Relaxed structures from a DFT study of these cases:
- tetrakis(ethylmethylamido)hafnium adsorbed on a full inhibitor layer of butanal (bound by butanal → C4H7O* + ½ H2; 3.8 per nm²) on bare Ru(0001)
- the reaction Hf(NEtMe)4 → C12H31HfN4* + H* (by C-H scission; Hf(NEtMe)4 = tetrakis(ethylmethylamido)hafnium) at a full inhibitor layer of butanal (bound by butanal → C4H7O* + ½ H2; 3.8 per nm²) on bare Ru(0001)
- the reaction [C4H7O]* + Hf(NEtMe)4 → NEtMe* + [C4H7O]Hf(NEtMe)3* (Hf(NEtMe)4 = tetrakis(ethylmethylamido)hafnium) at a full inhibitor layer of butanal (bound by butanal → C4H7O* + ½ H2; 3.8 per nm²) on bare Ru(0001)
- the reaction Hf(NEtMe)4 → Hf(NEtMe)3* + NEtMe* (Hf(NEtMe)4 = tetrakis(ethylmethylamido)hafnium) at a full inhibitor layer of butanal (bound by butanal → C4H7O* + ½ H2; 3.8 per nm²) on bare Ru(0001)
- tetrakis(ethylmethylamido)hafnium adsorbed on a full inhibitor layer of butanal (bound by butanal → C4H7O* + ½ H2; 3.8 per nm²), less one molecule per cell, on bare Ru(0001)
- the reaction Hf(NEtMe)4 → C12H31HfN4* + H* (by C-H scission; Hf(NEtMe)4 = tetrakis(ethylmethylamido)hafnium) at a full inhibitor layer of butanal (bound by butanal → C4H7O* + ½ H2; 3.8 per nm²), less one molecule per cell, on bare Ru(0001)
- the reaction [C4H7O]* + Hf(NEtMe)4 → NEtMe* + [C4H7O]Hf(NEtMe)3* (Hf(NEtMe)4 = tetrakis(ethylmethylamido)hafnium) at a full inhibitor layer of butanal (bound by butanal → C4H7O* + ½ H2; 3.8 per nm²), less one molecule per cell, on bare Ru(0001)
- the reaction Hf(NEtMe)4 → Hf(NEtMe)3* + NEtMe* (Hf(NEtMe)4 = tetrakis(ethylmethylamido)hafnium) at a full inhibitor layer of butanal (bound by butanal → C4H7O* + ½ H2; 3.8 per nm²), less one molecule per cell, on bare Ru(0001)

They can include metastable forms and reference structures, such as a clean host or a free molecule. Learned potentials proposed many of the starting structures, and made any amorphous part.

A slab (C32H67HfN4O5Ru100), relaxed in r2SCAN+rVV10 with the first 50 atoms held:
209
Lattice="13.485 0 0 -6.7425 11.6784 0 0 0 30" pbc="T T F"
Ru 0 1.557 6
Ru 2.697 1.557 6
Ru 5.394 1.557 6
Ru 8.091 1.557 6
Ru 10.788 1.557 6
Ru -1.349 3.893 6
Ru 1.348 3.893 6
Ru 4.045 3.893 6
Ru 6.742 3.893 6
Ru 9.439 3.893 6
Ru -2.697 6.229 6
Ru 0 6.229 6
Ru 2.697 6.229 6
Ru 5.394 6.229 6
Ru 8.091 6.229 6
Ru -4.046 8.564 6
Ru -1.349 8.564 6
Ru 1.348 8.564 6
Ru 4.045 8.564 6
Ru 6.742 8.564 6
Ru -5.394 10.9 6
Ru -2.697 10.9 6
Ru 0 10.9 6
Ru 2.697 10.9 6
Ru 5.394 10.9 6
Ru 1.348 0.779 8.126
Ru 4.045 0.779 8.126
Ru 6.742 0.779 8.126
Ru 9.439 0.779 8.126
Ru 12.136 0.779 8.126
Ru 0 3.114 8.126
Ru 2.697 3.114 8.126
Ru 5.394 3.114 8.126
Ru 8.091 3.114 8.126
Ru 10.788 3.114 8.126
Ru -1.349 5.45 8.126
Ru 1.348 5.45 8.126
Ru 4.045 5.45 8.126
Ru 6.742 5.45 8.126
Ru 9.439 5.45 8.126
Ru -2.697 7.786 8.126
Ru 0 7.786 8.126
Ru 2.697 7.786 8.126
Ru 5.394 7.786 8.126
Ru 8.091 7.786 8.126
Ru -4.046 10.121 8.126
Ru -1.349 10.121 8.126
Ru 1.348 10.121 8.126
Ru 4.045 10.121 8.126
Ru 6.742 10.121 8.126
Ru 2.685 1.559 10.237
Ru 5.412 1.55 10.243
Ru 10.77 1.558 10.242
Ru 4.049 3.878 10.248
Ru 5.396 6.221 10.233
Ru 8.079 6.224 10.233
Ru -1.355 8.556 10.222
Ru 4.047 8.569 10.246
Ru 6.738 8.554 10.233
Ru -2.698 10.886 10.228
Ru -0.014 10.913 10.241
Ru 8.093 1.54 10.275
Ru -0.002 1.556 10.276
Ru -1.353 3.874 10.276
Ru 1.347 3.89 10.261
Ru 6.728 3.894 10.26
Ru 9.451 3.884 10.261
Ru -2.714 6.232 10.26
Ru 0.001 6.215 10.254
Ru 2.68 6.221 10.251
Ru -4.048 8.555 10.27
Ru 1.35 8.559 10.251
Ru -5.402 10.899 10.26
Ru 2.709 10.916 10.26
Ru 5.373 10.898 10.251
Ru 3.999 0.735 12.348
Ru 1.344 0.751 12.293
Ru 6.75 0.778 12.295
Ru 12.13 0.776 12.287
Ru 2.762 3.12 12.297
Ru 5.333 3.094 12.329
Ru 8.078 3.099 12.278
Ru 10.782 3.093 12.302
Ru -1.396 5.423 12.274
Ru 1.313 5.427 12.334
Ru 4.064 5.448 12.27
Ru 6.796 5.446 12.326
Ru 0.013 7.767 12.291
Ru 2.699 7.763 12.285
Ru 8.064 7.809 12.288
Ru -4.07 10.105 12.285
Ru -1.343 10.116 12.278
Ru 1.352 10.119 12.268
Ru 4.103 10.134 12.315
Ru 6.754 10.13 12.274
Ru -0.028 3.081 12.398
Ru 9.373 5.444 12.353
Ru -2.701 7.745 12.379
Ru 5.339 7.801 12.402
Ru 9.38 0.787 12.548
O 4.088 2.873 14.131
N 8.042 5.463 14.064
H -0.251 7.937 14.137
C -1.318 8.452 14.084
H 1.008 9.692 14.112
C 4.082 7.513 14.18
H 2.996 7.894 14.172
C 3.022 0.676 14.342
H 2.061 1.221 14.331
H 8.137 3.339 14.324
H -1.139 5.826 14.335
O -1.319 9.749 14.281
O 4.561 9.892 14.315
C 8.393 0.146 14.419
C 4.164 1.534 14.369
O 1.058 5.148 14.359
H 3.752 5.357 14.424
H 8.306 7.544 14.352
C 4.966 8.625 14.447
C 0.867 3.842 14.456
C -2.354 7.574 14.537
H -4.039 10.205 14.545
C -0.392 3.195 14.587
H 7.479 0.71 14.673
C 9.612 0.839 14.746
H 1.755 3.258 14.732
H -1.258 3.831 14.753
C 1.586 10.367 14.811
H 10.474 0.195 14.911
H 5.045 1.21 14.931
H 12.172 1.292 14.926
C 7.894 4.269 14.878
C 7.846 6.676 14.882
H 6.78 6.884 14.945
H 2.599 9.976 14.87
C -1.882 6.242 15.049
C 4.136 6.235 14.994
H 0.417 1.288 15.12
H -2.701 5.52 15.107
H -3.123 8.071 15.126
H 5.792 8.48 15.149
H 5.169 5.987 15.247
C -3.743 11.084 15.16
C -0.474 1.88 15.319
H 6.875 4.163 15.265
H -2.73 10.853 15.486
O 9.601 1.931 15.589
H 8.613 4.265 15.71
H 2.249 6.57 15.992
H -5.744 11.155 16.013
C 0.875 10.158 16.143
H -0.146 10.529 16.111
H -0.256 7.009 16.246
C 3.283 6.341 16.256
C 8.397 6.678 16.303
C -4.702 11.15 16.344
C -1.12 6.354 16.369
H 9.452 6.422 16.354
H 0.845 9.095 16.402
H 5.404 2.851 16.568
H -0.75 5.38 16.696
H 8.271 7.682 16.715
C -0.64 2.062 16.824
H 3.281 5.397 16.805
H 2.214 0.374 16.939
H 7.849 5.986 16.947
H 3.67 7.129 16.908
H 1.422 10.681 16.931
H 3.9 11.065 16.884
H 11.913 2.586 17.046
H -4.562 10.284 16.996
H 0.18 2.656 17.238
H -1.754 6.774 17.154
H 12.822 1.101 17.343
H 10.755 4.375 17.307
Hf 8.844 1.958 17.437
H 6.632 3.823 17.374
H 5.274 0.349 17.465
C 5.974 2.956 17.506
N 6.819 1.782 17.742
C 3.743 10.995 17.963
C 6.056 0.632 18.188
H 3.309 10.004 18.167
C 10.38 4.522 18.326
H -0.033 11.45 18.324
N 9.612 0.374 18.431
H 4.542 4.264 18.443
H 10.024 5.563 18.37
H 4.731 11.024 18.438
N 9.26 3.622 18.543
C 4.983 3.282 18.624
H 4.168 2.559 18.667
H 5.557 0.818 19.147
H -1.134 5.033 19.063
H -1.571 3.334 19.294
C -1.953 4.356 19.315
H 5.47 3.305 19.601
C 8.54 3.927 19.767
H 8.206 4.977 19.774
C 9.302 0.282 19.853
H 7.656 3.296 19.85
H 8.476 0.971 20.073
H 2.176 10.952 20.075
H -2.267 4.584 20.334
H 10.825 1.621 20.594
H 4.56 11.597 20.634
H 9.144 3.77 20.67
C 10.468 0.606 20.78
H 10.157 0.534 21.824

A slab (C32H67HfN4O5Ru100), relaxed in r2SCAN+rVV10 with the first 50 atoms held:
209
Lattice="13.485 0 0 -6.7425 11.6784 0 0 0 30" pbc="T T F"
Ru 0 1.557 6
Ru 2.697 1.557 6
Ru 5.394 1.557 6
Ru 8.091 1.557 6
Ru 10.788 1.557 6
Ru -1.349 3.893 6
Ru 1.348 3.893 6
Ru 4.045 3.893 6
Ru 6.742 3.893 6
Ru 9.439 3.893 6
Ru -2.697 6.229 6
Ru 0 6.229 6
Ru 2.697 6.229 6
Ru 5.394 6.229 6
Ru 8.091 6.229 6
Ru -4.046 8.564 6
Ru -1.349 8.564 6
Ru 1.348 8.564 6
Ru 4.045 8.564 6
Ru 6.742 8.564 6
Ru -5.394 10.9 6
Ru -2.697 10.9 6
Ru 0 10.9 6
Ru 2.697 10.9 6
Ru 5.394 10.9 6
Ru 1.348 0.779 8.126
Ru 4.045 0.779 8.126
Ru 6.742 0.779 8.126
Ru 9.439 0.779 8.126
Ru 12.136 0.779 8.126
Ru 0 3.114 8.126
Ru 2.697 3.114 8.126
Ru 5.394 3.114 8.126
Ru 8.091 3.114 8.126
Ru 10.788 3.114 8.126
Ru -1.349 5.45 8.126
Ru 1.348 5.45 8.126
Ru 4.045 5.45 8.126
Ru 6.742 5.45 8.126
Ru 9.439 5.45 8.126
Ru -2.697 7.786 8.126
Ru 0 7.786 8.126
Ru 2.697 7.786 8.126
Ru 5.394 7.786 8.126
Ru 8.091 7.786 8.126
Ru -4.046 10.121 8.126
Ru -1.349 10.121 8.126
Ru 1.348 10.121 8.126
Ru 4.045 10.121 8.126
Ru 6.742 10.121 8.126
Ru 5.413 1.548 10.24
Ru 2.681 1.56 10.229
Ru 10.773 1.561 10.239
Ru 4.049 3.874 10.245
Ru 2.68 6.224 10.246
Ru 5.399 6.213 10.232
Ru 8.077 6.222 10.242
Ru -1.354 8.555 10.226
Ru 1.352 8.56 10.248
Ru 4.045 8.571 10.238
Ru 6.743 8.553 10.235
Ru -2.694 10.883 10.225
Ru -0.011 10.911 10.241
Ru 5.375 10.899 10.248
Ru 8.093 1.542 10.271
Ru -0.006 1.559 10.279
Ru -1.353 3.876 10.285
Ru 1.346 3.889 10.261
Ru 6.729 3.894 10.269
Ru 9.451 3.885 10.262
Ru -2.715 6.232 10.267
Ru -0.002 6.215 10.251
Ru -4.048 8.549 10.274
Ru -5.404 10.897 10.264
Ru 2.71 10.915 10.261
Ru 3.997 0.737 12.319
Ru 1.346 0.755 12.295
Ru 6.751 0.783 12.287
Ru 12.132 0.783 12.285
Ru 2.761 3.114 12.294
Ru 5.335 3.084 12.332
Ru 8.082 3.093 12.282
Ru 10.781 3.094 12.31
Ru -1.396 5.428 12.281
Ru 1.318 5.438 12.321
Ru 4.057 5.441 12.265
Ru 6.789 5.454 12.347
Ru 0.027 7.771 12.289
Ru 2.707 7.77 12.281
Ru 8.075 7.805 12.292
Ru -4.064 10.104 12.288
Ru -1.321 10.126 12.283
Ru 1.366 10.121 12.267
Ru 4.12 10.125 12.309
Ru 6.741 10.132 12.282
Ru -0.028 3.089 12.416
Ru 9.362 5.443 12.366
Ru -2.688 7.755 12.391
Ru 5.352 7.778 12.363
Ru 9.395 0.766 12.523
O 4.059 2.821 14.135
N 8.004 5.461 14.095
H -0.158 8 14.122
C -1.224 8.529 14.085
C 4.107 7.493 14.163
H 3.043 7.912 14.194
H 1.149 9.725 14.176
C 2.957 0.629 14.282
H 1.997 1.182 14.309
C 4.112 1.476 14.338
H 8.084 3.326 14.327
O 1.114 5.216 14.345
H 3.63 5.36 14.322
O -1.204 9.821 14.303
O 4.772 9.833 14.281
C 0.952 3.904 14.433
H -1.111 5.871 14.359
H 7.86 7.552 14.425
C 5.073 8.533 14.419
H -3.964 10.106 14.354
C 8.571 0.146 14.478
C -2.265 7.662 14.547
C -0.295 3.252 14.627
H 7.67 0.71 14.742
C 9.806 0.853 14.679
H 1.859 3.337 14.678
H 10.693 0.233 14.82
H -1.145 3.905 14.807
H 4.981 1.117 14.887
C 7.972 4.261 14.912
C 4.162 6.165 14.889
H 2.772 9.961 14.866
C 1.764 10.368 14.866
H 0.255 1.196 15.022
H 5.195 5.83 14.977
C 8.157 6.634 14.98
C -3.804 10.99 15.027
C -1.798 6.34 15.094
H -3.009 8.187 15.146
H 5.904 8.319 15.093
H -2.628 5.642 15.236
H 9.214 6.747 15.206
O 9.833 2.031 15.401
H -2.814 10.799 15.441
H 12.116 1.627 15.469
C -0.342 1.993 15.466
H 7.027 4.172 15.464
H 8.812 4.245 15.619
H -5.886 10.912 15.644
H 6.672 2.037 15.988
H 2.418 6.496 16.123
C -4.888 10.895 16.092
C 3.468 6.225 16.248
H -0.095 7.118 16.169
C 1.117 10.126 16.229
H 6.356 6.475 16.256
C 7.431 6.619 16.325
H 0.097 10.51 16.261
C -0.968 6.493 16.367
H 1.087 9.055 16.446
H -0.601 5.528 16.719
H -4.787 9.961 16.651
H 4.129 11.002 16.657
H 1.93 0.045 16.8
H 5.71 0.794 16.774
H 4.58 2.987 16.81
H 3.507 5.256 16.751
H 7.608 7.581 16.814
C 0.12 2.249 16.902
H 1.173 2.543 16.928
H 3.953 6.971 16.885
C 6.306 1.703 16.967
H 7.836 5.842 16.978
H 1.699 10.613 17.016
H 11.118 4.096 17.219
H -1.552 6.965 17.162
Hf 9.346 1.868 17.342
H -0.455 3.056 17.364
H -0.004 1.359 17.521
C 5.388 2.791 17.52
H 5.944 3.721 17.67
C 4.405 11.075 17.712
H 5.502 11.101 17.744
N 7.439 1.355 17.805
H 10.212 5.49 17.78
C 10.572 4.493 18.089
H 4.081 10.141 18.199
N 10.535 0.554 18.34
N 9.442 3.621 18.357
H 4.943 2.502 18.473
H -0.218 11.332 18.662
C 7.056 0.571 18.961
H -1.068 5.223 18.975
H 8.286 5.157 19.235
C -1.948 4.645 19.262
C 8.579 4.11 19.412
H 7.939 0.271 19.53
H 7.672 3.507 19.457
H 6.396 1.124 19.644
H -1.619 3.664 19.609
C 10.735 0.596 19.782
H -0.816 1.576 19.786
H 6.022 11.497 19.931
H -2.423 5.16 20.099
C 12.191 0.699 20.225
H 10.18 1.454 20.18
H 3.548 11.374 20.239
H 9.055 4.074 20.402
H 12.249 0.782 21.312

A slab (C20H35O5Ru100), relaxed in r2SCAN+rVV10 with the first 50 atoms held:
160
Lattice="13.485 0 0 -6.7425 11.6784 0 0 0 25" pbc="T T F"
Ru 0 1.557 6
Ru 2.697 1.557 6
Ru 5.394 1.557 6
Ru 8.091 1.557 6
Ru 10.788 1.557 6
Ru -1.349 3.893 6
Ru 1.348 3.893 6
Ru 4.045 3.893 6
Ru 6.742 3.893 6
Ru 9.439 3.893 6
Ru -2.697 6.229 6
Ru 0 6.229 6
Ru 2.697 6.229 6
Ru 5.394 6.229 6
Ru 8.091 6.229 6
Ru -4.046 8.564 6
Ru -1.349 8.564 6
Ru 1.348 8.564 6
Ru 4.045 8.564 6
Ru 6.742 8.564 6
Ru -5.394 10.9 6
Ru -2.697 10.9 6
Ru 0 10.9 6
Ru 2.697 10.9 6
Ru 5.394 10.9 6
Ru 1.348 0.779 8.126
Ru 4.045 0.779 8.126
Ru 6.742 0.779 8.126
Ru 9.439 0.779 8.126
Ru 12.136 0.779 8.126
Ru 0 3.114 8.126
Ru 2.697 3.114 8.126
Ru 5.394 3.114 8.126
Ru 8.091 3.114 8.126
Ru 10.788 3.114 8.126
Ru -1.349 5.45 8.126
Ru 1.348 5.45 8.126
Ru 4.045 5.45 8.126
Ru 6.742 5.45 8.126
Ru 9.439 5.45 8.126
Ru -2.697 7.786 8.126
Ru 0 7.786 8.126
Ru 2.697 7.786 8.126
Ru 5.394 7.786 8.126
Ru 8.091 7.786 8.126
Ru -4.046 10.121 8.126
Ru -1.349 10.121 8.126
Ru 1.348 10.121 8.126
Ru 4.045 10.121 8.126
Ru 6.742 10.121 8.126
Ru 2.688 1.558 10.233
Ru 5.402 1.554 10.244
Ru 8.086 1.566 10.243
Ru 10.798 1.556 10.228
Ru 5.404 6.225 10.239
Ru -1.349 8.561 10.233
Ru 4.045 8.565 10.246
Ru 6.746 8.554 10.236
Ru -2.688 10.883 10.23
Ru 2.708 10.886 10.243
Ru -0.007 1.558 10.276
Ru -1.352 3.876 10.277
Ru 1.347 3.887 10.262
Ru 4.048 3.883 10.251
Ru 6.729 3.888 10.278
Ru 9.434 3.879 10.251
Ru -2.707 6.238 10.255
Ru 0.004 6.219 10.254
Ru 2.682 6.226 10.256
Ru 8.071 6.234 10.251
Ru -4.055 8.556 10.264
Ru 1.344 8.557 10.265
Ru -5.404 10.901 10.261
Ru -0.014 10.908 10.254
Ru 5.373 10.893 10.254
Ru 4.002 0.737 12.334
Ru 9.397 0.748 12.339
Ru 1.353 0.762 12.3
Ru 6.771 0.793 12.303
Ru 12.155 0.758 12.29
Ru 2.766 3.119 12.294
Ru 5.338 3.115 12.335
Ru 10.718 3.121 12.325
Ru 8.13 3.163 12.323
Ru -1.377 5.444 12.266
Ru 1.303 5.435 12.333
Ru 4.064 5.452 12.276
Ru 6.762 5.464 12.299
Ru 9.402 5.483 12.271
Ru -0.004 7.763 12.308
Ru 2.699 7.777 12.307
Ru 8.062 7.762 12.306
Ru -4.076 10.097 12.287
Ru -1.325 10.109 12.312
Ru 1.349 10.118 12.276
Ru 4.089 10.125 12.335
Ru 6.748 10.124 12.274
Ru -0.039 3.083 12.398
Ru -2.715 7.761 12.374
Ru 5.366 7.788 12.396
O 3.936 2.846 14.132
O 9.357 2.892 14.132
C 2.882 0.635 14.247
H 1.903 1.182 14.24
C 4.128 7.489 14.192
H 3.028 7.826 14.216
H -0.378 7.857 14.229
C -1.382 8.441 14.185
C 8.313 0.672 14.252
H 7.32 1.207 14.279
O 0.907 5.23 14.344
O -1.292 9.743 14.331
O 4.523 9.868 14.335
H -4.049 10.119 14.345
C 4.01 1.514 14.37
C 9.43 1.564 14.37
H 4.011 5.289 14.361
H 1.169 10.206 14.447
C 0.765 3.922 14.485
H -1.471 5.817 14.548
C 4.966 8.623 14.474
C -0.474 3.242 14.581
C -2.524 7.662 14.56
H -1.36 3.864 14.681
H 12.346 1.189 14.816
H 1.667 3.379 14.791
H 4.848 1.198 14.995
H 10.269 1.244 14.989
H -3.181 5.656 14.981
C 4.309 6.193 14.952
H -3.315 8.227 15.047
C -3.897 11.01 15.011
C 1.596 11.056 15.033
C -2.292 6.285 15.118
H 5.831 8.483 15.13
H 5.374 6.05 15.161
H 2.633 10.778 15.233
C -0.56 1.953 15.361
H 0.437 1.528 15.469
H -2.917 10.819 15.45
H -5.994 10.977 15.561
H 2.412 6.237 15.986
C -5.013 10.933 16.044
H -0.266 11.368 16.099
C 3.473 6.15 16.228
C 0.781 11.148 16.319
C -1.871 6.301 16.587
H -4.953 9.995 16.6
C -1.172 2.164 16.743
H 11.31 2.591 16.667
H -0.953 6.878 16.716
H 1.799 0.079 16.758
H 3.625 5.207 16.757
H 3.757 6.972 16.889
H 0.813 10.206 16.869
H 7.921 0.26 16.961
H -1.69 5.287 16.951
H -2.649 6.752 17.208
H 12.24 1.22 17.288
H -0.563 2.854 17.331

A slab (C32H67HfN4O5Ru100), relaxed in r2SCAN+rVV10 with the first 50 atoms held:
209
Lattice="13.485 0 0 -6.7425 11.6784 0 0 0 30" pbc="T T F"
Ru 0 1.557 6
Ru 2.697 1.557 6
Ru 5.394 1.557 6
Ru 8.091 1.557 6
Ru 10.788 1.557 6
Ru -1.349 3.893 6
Ru 1.348 3.893 6
Ru 4.045 3.893 6
Ru 6.742 3.893 6
Ru 9.439 3.893 6
Ru -2.697 6.229 6
Ru 0 6.229 6
Ru 2.697 6.229 6
Ru 5.394 6.229 6
Ru 8.091 6.229 6
Ru -4.046 8.564 6
Ru -1.349 8.564 6
Ru 1.348 8.564 6
Ru 4.045 8.564 6
Ru 6.742 8.564 6
Ru -5.394 10.9 6
Ru -2.697 10.9 6
Ru 0 10.9 6
Ru 2.697 10.9 6
Ru 5.394 10.9 6
Ru 1.348 0.779 8.126
Ru 4.045 0.779 8.126
Ru 6.742 0.779 8.126
Ru 9.439 0.779 8.126
Ru 12.136 0.779 8.126
Ru 0 3.114 8.126
Ru 2.697 3.114 8.126
Ru 5.394 3.114 8.126
Ru 8.091 3.114 8.126
Ru 10.788 3.114 8.126
Ru -1.349 5.45 8.126
Ru 1.348 5.45 8.126
Ru 4.045 5.45 8.126
Ru 6.742 5.45 8.126
Ru 9.439 5.45 8.126
Ru -2.697 7.786 8.126
Ru 0 7.786 8.126
Ru 2.697 7.786 8.126
Ru 5.394 7.786 8.126
Ru 8.091 7.786 8.126
Ru -4.046 10.121 8.126
Ru -1.349 10.121 8.126
Ru 1.348 10.121 8.126
Ru 4.045 10.121 8.126
Ru 6.742 10.121 8.126
Ru 5.391 1.557 10.24
Ru 10.784 1.565 10.231
Ru 1.351 3.889 10.24
Ru 2.691 6.223 10.247
Ru 5.393 6.225 10.24
Ru 8.082 6.221 10.235
Ru -1.356 8.558 10.228
Ru 1.348 8.56 10.249
Ru 4.049 8.562 10.245
Ru 6.737 8.553 10.231
Ru -0.015 10.906 10.242
Ru 5.382 10.89 10.245
Ru 2.703 1.55 10.253
Ru 8.083 1.548 10.25
Ru 0.002 1.562 10.264
Ru -1.361 3.879 10.266
Ru 4.048 3.869 10.274
Ru 6.71 3.895 10.268
Ru 9.453 3.887 10.259
Ru -2.71 6.233 10.26
Ru 0.006 6.214 10.25
Ru -4.037 8.565 10.274
Ru -5.395 10.9 10.255
Ru -2.698 10.91 10.267
Ru 2.705 10.903 10.259
Ru 1.345 0.753 12.267
Ru 6.733 0.784 12.27
Ru 12.158 0.758 12.269
Ru 2.699 3.098 12.305
Ru 5.367 3.096 12.331
Ru 8.056 3.1 12.255
Ru -1.387 5.42 12.273
Ru 1.353 5.426 12.318
Ru 4.075 5.417 12.285
Ru 6.782 5.448 12.332
Ru 9.36 5.452 12.338
Ru 0.025 7.75 12.294
Ru 2.703 7.775 12.294
Ru 8.074 7.807 12.286
Ru -4.072 10.121 12.305
Ru -1.312 10.099 12.29
Ru 1.358 10.122 12.271
Ru 4.087 10.123 12.301
Ru 6.758 10.132 12.265
Ru 9.377 0.748 12.366
Ru -0.004 3.088 12.361
Ru 10.755 3.067 12.363
Ru -2.678 7.743 12.383
Ru 5.334 7.799 12.407
Ru 4.032 0.766 12.524
N 8.04 5.523 14.061
H -0.133 7.807 14.13
C -1.192 8.357 14.087
C 4.101 7.541 14.207
H 8.538 7.584 14.207
H 2.994 7.863 14.193
O 10.4 2.621 14.345
C 1.13 3.853 14.312
H -1.109 5.723 14.337
O -1.139 9.655 14.299
O 4.458 9.937 14.31
C 10.135 1.305 14.378
H 2.104 3.292 14.398
H 7.787 3.454 14.404
O 1.225 5.163 14.359
H -4.545 10.416 14.424
C 8.814 0.783 14.511
C -0.076 3.129 14.547
H 3.888 5.39 14.529
C -2.263 7.519 14.537
C 4.914 8.701 14.469
H 2.193 10.297 14.455
C 3.412 0.549 14.608
C 4.794 0.933 14.589
H 5.537 0.144 14.73
H 10.96 0.641 14.665
H 12.87 1.029 14.656
H 8.049 1.531 14.727
H -0.925 3.748 14.813
C 7.941 6.812 14.77
H 6.904 7.141 14.777
H 2.748 1.368 14.873
C 7.875 4.394 14.967
H -2.743 5.454 14.976
C -1.893 6.14 15.014
O 5.201 2.183 15.068
C 4.252 6.297 15.059
H -2.999 8.043 15.143
H -2.932 10.206 15.138
C -3.788 10.875 15.111
H 0.685 10.945 15.074
C 1.766 11.093 15.09
C -0.09 1.793 15.248
H 5.312 6.113 15.248
H 5.754 8.602 15.166
H 0.929 1.411 15.332
H 6.943 4.478 15.539
H 8.722 4.267 15.649
H 2.414 6.493 16.185
C 8.454 6.886 16.205
H 9.415 6.397 16.346
H 2.51 2.655 16.408
C -1.25 6.147 16.403
C 3.486 6.404 16.375
H -0.332 6.739 16.396
H -0.892 10.478 16.38
H 11.688 2.192 16.497
H 8.56 7.936 16.482
C 2.294 10.857 16.505
C -4.443 10.954 16.491
H 3.373 11.013 16.545
H -5.399 11.477 16.465
C -0.757 1.886 16.618
H -0.999 5.135 16.727
H 2.086 9.83 16.819
H 7.732 6.443 16.889
H 3.819 7.28 16.939
H -4.623 9.957 16.899
H 9.337 2.187 17.009
H 3.651 5.512 16.985
H 12.746 0.923 17.137
Hf 5.276 1.959 17.098
H -1.93 6.587 17.139
H -3.784 11.478 17.19
H 1.814 11.531 17.217
H -0.263 2.626 17.251
C -1.117 10.463 17.444
C 2.458 2.975 17.452
H 2.015 3.984 17.451
H -2.002 9.823 17.569
H 6.041 4.779 17.697
H 7.805 4.743 17.817
N 5.424 0.122 17.962
H 1.758 2.3 17.959
N 6.86 2.858 17.996
N 3.778 2.959 18.05
H -0.281 9.968 17.96
C 9.333 2.479 18.061
H 9.612 3.533 18.121
C 6.885 4.293 18.198
H 10.107 1.906 18.577
H 7.782 1.132 18.694
C 7.967 2.208 18.687
H 3.568 4.677 19.234
H 6.82 4.544 19.269
C 5.287 0.127 19.417
C 3.81 3.607 19.353
H -3.605 11.544 19.527
H 7.98 2.534 19.74
H 4.833 3.56 19.734
H -2.696 10.036 19.689
H 5.281 1.166 19.768
C -2.7 11.097 19.944
H -0.561 11.341 19.863
H 1.819 3.119 20.099
C 2.865 3.013 20.393
H 3.068 1.952 20.547
H -2.748 11.175 21.032
H 2.991 3.528 21.347
